Relaxed point defects in Ti2GeSi3 (Pmmn)

Each is one defect in a periodic cell, named by the atoms that it adds and removes. Nearby atoms may have rearranged, and its site needn't be the most stable one. Unless it was free, the lattice is the bulk crystal's, which may come from another functional.

Mo in place of one Ti atom (Ge16MoSi48Ti31), relaxed in r2SCAN:
96
Lattice="7.1059 -7.164 0 0 -14.3279 0 0 -28.6558 -13.816" pbc="T T T"
Si 4.441 -43.879 -13.813
Si 6.217 -42.087 -13.814
Si 6.217 -38.508 -13.814
Si 4.441 -36.715 -13.813
Si 2.665 -34.923 -13.814
Si 0.888 -33.133 -13.812
Si 2.665 -31.344 -13.814
Ti 4.437 -42.09 -11.818
Ti 0.888 -38.511 -11.825
Ti 4.437 -38.504 -11.818
Ti 0.888 -34.921 -11.82
Ti 4.446 -34.926 -11.818
Ti 0.888 -31.346 -11.82
Ti 4.446 -31.34 -11.818
Ti 0.888 -27.756 -11.825
Ge 6.214 -40.297 -11.152
Ge 2.66 -36.712 -11.157
Ge 6.222 -36.719 -11.157
Ge 2.668 -33.133 -11.152
Ge 6.218 -33.133 -11.205
Ge 2.66 -29.555 -11.157
Ge 6.222 -29.548 -11.157
Ge 2.665 -25.969 -11.205
Si 6.216 -38.505 -9.467
Si 2.666 -34.925 -9.467
Si 6.227 -34.912 -9.492
Si 6.227 -31.355 -9.492
Si 2.666 -31.341 -9.467
Si 6.216 -27.761 -9.467
Si 2.655 -27.748 -9.492
Si 2.655 -24.191 -9.492
Ti 4.441 -36.715 -8.892
Ti 0.888 -33.133 -8.895
Ti 4.456 -33.133 -8.887
Ti 4.441 -29.551 -8.892
Ti 0.888 -29.538 -8.89
Ti 4.426 -25.969 -8.887
Ti 0.888 -22.401 -8.89
Mo 0.888 -25.969 -8.788
Si 6.205 -33.133 -6.871
Si 4.443 -31.341 -6.913
Si 6.217 -29.555 -6.908
Si 2.666 -29.547 -6.908
Si 0.888 -27.77 -6.888
Si 4.439 -27.762 -6.913
Si 2.678 -25.969 -6.871
Si 6.219 -25.969 -6.912
Si 0.888 -24.168 -6.888
Si 4.439 -24.177 -6.913
Si 2.666 -22.391 -6.908
Si 6.217 -22.384 -6.908
Si 0.888 -20.597 -6.918
Si 4.443 -20.598 -6.913
Si 2.664 -18.805 -6.912
Si 0.888 -17.014 -6.918
Ti 6.216 -27.761 -4.934
Ti 2.665 -24.178 -4.932
Ti 6.216 -24.178 -4.934
Ti 2.666 -20.597 -4.934
Ti 6.217 -20.597 -4.932
Ti 2.666 -17.014 -4.934
Ti 6.217 -17.014 -4.932
Ti 2.665 -13.433 -4.932
Si 4.443 -25.969 -4.34
Si 0.888 -22.385 -4.341
Si 4.441 -22.387 -4.34
Si 0.888 -18.805 -4.348
Si 4.44 -18.805 -4.34
Si 0.888 -15.226 -4.341
Si 4.441 -15.223 -4.34
Si 0.888 -11.641 -4.344
Ge 4.443 -24.178 -2.657
Ge 0.888 -20.594 -2.659
Ge 4.439 -20.596 -2.657
Ge 0.888 -17.017 -2.659
Ge 4.439 -17.014 -2.657
Ge 0.888 -13.432 -2.658
Ge 4.443 -13.432 -2.657
Ge 0.888 -9.851 -2.658
Ti 6.219 -22.388 -1.994
Ti 2.665 -18.805 -1.992
Ti 6.217 -18.805 -1.996
Ti 2.663 -15.224 -1.994
Ti 6.219 -15.223 -1.994
Ti 2.665 -11.641 -1.996
Ti 6.217 -11.641 -1.992
Ti 2.663 -8.059 -1.994
Si 6.218 -20.597 -0.003
Si 4.444 -18.805 -0.001
Si 6.218 -17.014 -0.003
Si 2.664 -13.433 -0.003
Si 0.888 -11.641 -0.012
Si 4.439 -11.641 -0.001
Si 2.664 -9.85 -0.003
Si 0.888 -8.053 -0.002
Si 0.888 -0.902 -0.002
